Relaxed structures from a DFT study of Sb on Ag's site in Ag (Fm-3m)

They can include metastable forms and reference structures, such as a clean host or a free molecule. Learned potentials proposed many of the starting structures, and made any amorphous part.

A periodic cell (Ag215Sb), relaxed in r2SCAN:
216
Lattice="0 12.314 12.314 12.314 0 12.314 12.314 12.314 0" pbc="T T T"
Sb 0 0 0
Ag 2.094 2.094 0
Ag 4.115 4.115 0
Ag 6.157 6.157 0
Ag 8.199 8.199 0
Ag 10.22 10.22 0
Ag 2.094 0 2.094
Ag 0 2.094 2.094
Ag 4.116 2.059 2.059
Ag 2.059 4.116 2.059
Ag 6.16 4.107 2.055
Ag 4.107 6.16 2.055
Ag 8.207 6.154 2.055
Ag 6.154 8.207 2.055
Ag 10.255 8.198 2.059
Ag 12.314 10.22 2.094
Ag 8.198 10.255 2.059
Ag 10.22 12.314 2.094
Ag 4.115 0 4.115
Ag 2.059 2.059 4.116
Ag 6.16 2.055 4.107
Ag 0 4.115 4.115
Ag 4.109 4.109 4.109
Ag 8.209 4.105 4.105
Ag 2.055 6.16 4.107
Ag 6.157 6.157 4.106
Ag 10.259 6.154 4.107
Ag 4.105 8.209 4.105
Ag 8.205 8.205 4.109
Ag 12.314 8.199 4.115
Ag 6.154 10.259 4.107
Ag 10.255 10.255 4.116
Ag 14.373 10.255 4.116
Ag 8.199 12.314 4.115
Ag 12.314 12.314 4.129
Ag 10.255 14.373 4.116
Ag 6.157 0 6.157
Ag 4.107 2.055 6.16
Ag 8.207 2.055 6.154
Ag 2.055 4.107 6.16
Ag 6.157 4.106 6.157
Ag 10.259 4.107 6.154
Ag 0 6.157 6.157
Ag 4.106 6.157 6.157
Ag 8.208 6.157 6.157
Ag 12.314 6.157 6.157
Ag 2.055 8.207 6.154
Ag 6.157 8.208 6.157
Ag 10.259 8.207 6.16
Ag 14.369 8.207 6.16
Ag 4.107 10.259 6.154
Ag 8.207 10.259 6.16
Ag 12.314 10.257 6.163
Ag 16.421 10.259 6.16
Ag 6.157 12.314 6.157
Ag 10.257 12.314 6.163
Ag 14.371 12.314 6.163
Ag 8.207 14.369 6.16
Ag 12.314 14.371 6.163
Ag 10.259 16.421 6.16
Ag 8.199 0 8.199
Ag 6.154 2.055 8.207
Ag 10.255 2.059 8.198
Ag 4.105 4.105 8.209
Ag 8.205 4.109 8.205
Ag 12.314 4.115 8.199
Ag 2.055 6.154 8.207
Ag 6.157 6.157 8.208
Ag 10.259 6.16 8.207
Ag 14.369 6.16 8.207
Ag 0 8.199 8.199
Ag 4.109 8.205 8.205
Ag 8.209 8.209 8.209
Ag 12.314 8.21 8.21
Ag 16.419 8.209 8.209
Ag 2.059 10.255 8.198
Ag 6.16 10.259 8.207
Ag 10.261 10.261 8.211
Ag 14.367 10.261 8.211
Ag 18.468 10.259 8.207
Ag 4.115 12.314 8.199
Ag 8.21 12.314 8.21
Ag 12.314 12.314 8.211
Ag 16.418 12.314 8.21
Ag 6.16 14.369 8.207
Ag 10.261 14.367 8.211
Ag 14.367 14.367 8.211
Ag 8.209 16.419 8.209
Ag 12.314 16.418 8.21
Ag 10.259 18.468 8.207
Ag 10.22 0 10.22
Ag 12.314 2.094 10.22
Ag 0 10.22 10.22
Ag 2.094 12.314 10.22
Ag 8.198 2.059 10.255
Ag 6.154 4.107 10.259
Ag 10.255 4.116 10.255
Ag 14.373 4.116 10.255
Ag 4.107 6.154 10.259
Ag 8.207 6.16 10.259
Ag 12.314 6.163 10.257
Ag 16.421 6.16 10.259
Ag 2.059 8.198 10.255
Ag 6.16 8.207 10.259
Ag 10.261 8.211 10.261
Ag 14.367 8.211 10.261
Ag 18.468 8.207 10.259
Ag 4.116 10.255 10.255
Ag 8.211 10.261 10.261
Ag 12.314 10.263 10.263
Ag 16.417 10.261 10.261
Ag 20.512 10.255 10.255
Ag 6.163 12.314 10.257
Ag 10.263 12.314 10.263
Ag 14.365 12.314 10.263
Ag 18.465 12.314 10.257
Ag 4.116 14.373 10.255
Ag 8.211 14.367 10.261
Ag 12.314 14.365 10.263
Ag 16.417 14.367 10.261
Ag 6.16 16.421 10.259
Ag 10.261 16.417 10.261
Ag 14.367 16.417 10.261
Ag 8.207 18.468 10.259
Ag 12.314 18.465 10.257
Ag 10.255 20.512 10.255
Ag 10.22 2.094 12.314
Ag 8.199 4.115 12.314
Ag 12.314 4.129 12.314
Ag 6.157 6.157 12.314
Ag 10.257 6.163 12.314
Ag 14.371 6.163 12.314
Ag 4.115 8.199 12.314
Ag 8.21 8.21 12.314
Ag 12.314 8.211 12.314
Ag 16.418 8.21 12.314
Ag 2.094 10.22 12.314
Ag 6.163 10.257 12.314
Ag 10.263 10.263 12.314
Ag 14.365 10.263 12.314
Ag 18.465 10.257 12.314
Ag 4.129 12.314 12.314
Ag 8.211 12.314 12.314
Ag 12.314 12.314 12.314
Ag 16.417 12.314 12.314
Ag 20.498 12.314 12.314
Ag 6.163 14.371 12.314
Ag 10.263 14.365 12.314
Ag 14.365 14.365 12.314
Ag 18.465 14.371 12.314
Ag 8.21 16.418 12.314
Ag 12.314 16.417 12.314
Ag 16.418 16.418 12.314
Ag 10.257 18.465 12.314
Ag 14.371 18.465 12.314
Ag 12.314 20.498 12.314
Ag 10.255 4.116 14.373
Ag 8.207 6.16 14.369
Ag 12.314 6.163 14.371
Ag 6.16 8.207 14.369
Ag 10.261 8.211 14.367
Ag 14.367 8.211 14.367
Ag 4.116 10.255 14.373
Ag 8.211 10.261 14.367
Ag 12.314 10.263 14.365
Ag 16.417 10.261 14.367
Ag 6.163 12.314 14.371
Ag 10.263 12.314 14.365
Ag 14.365 12.314 14.365
Ag 18.465 12.314 14.371
Ag 8.211 14.367 14.367
Ag 12.314 14.365 14.365
Ag 16.417 14.367 14.367
Ag 20.512 14.373 14.373
Ag 10.261 16.417 14.367
Ag 14.367 16.417 14.367
Ag 18.468 16.421 14.369
Ag 12.314 18.465 14.371
Ag 16.421 18.468 14.369
Ag 14.373 20.512 14.373
Ag 10.259 6.16 16.421
Ag 8.209 8.209 16.419
Ag 12.314 8.21 16.418
Ag 6.16 10.259 16.421
Ag 10.261 10.261 16.417
Ag 14.367 10.261 16.417
Ag 8.21 12.314 16.418
Ag 12.314 12.314 16.417
Ag 16.418 12.314 16.418
Ag 10.261 14.367 16.417
Ag 14.367 14.367 16.417
Ag 18.468 14.369 16.421
Ag 12.314 16.418 16.418
Ag 16.419 16.419 16.419
Ag 20.519 16.423 16.423
Ag 14.369 18.468 16.421
Ag 18.471 18.471 16.42
Ag 16.423 20.519 16.423
Ag 10.259 8.207 18.468
Ag 8.207 10.259 18.468
Ag 12.314 10.257 18.465
Ag 10.257 12.314 18.465
Ag 14.371 12.314 18.465
Ag 12.314 14.371 18.465
Ag 16.421 14.369 18.468
Ag 14.369 16.421 18.468
Ag 18.471 16.42 18.471
Ag 16.42 18.471 18.471
Ag 20.522 18.471 18.471
Ag 18.471 20.522 18.471
Ag 10.255 10.255 20.512
Ag 12.314 12.314 20.498
Ag 14.373 14.373 20.512
Ag 16.423 16.423 20.519
Ag 18.471 18.471 20.522
Ag 20.519 20.519 20.519
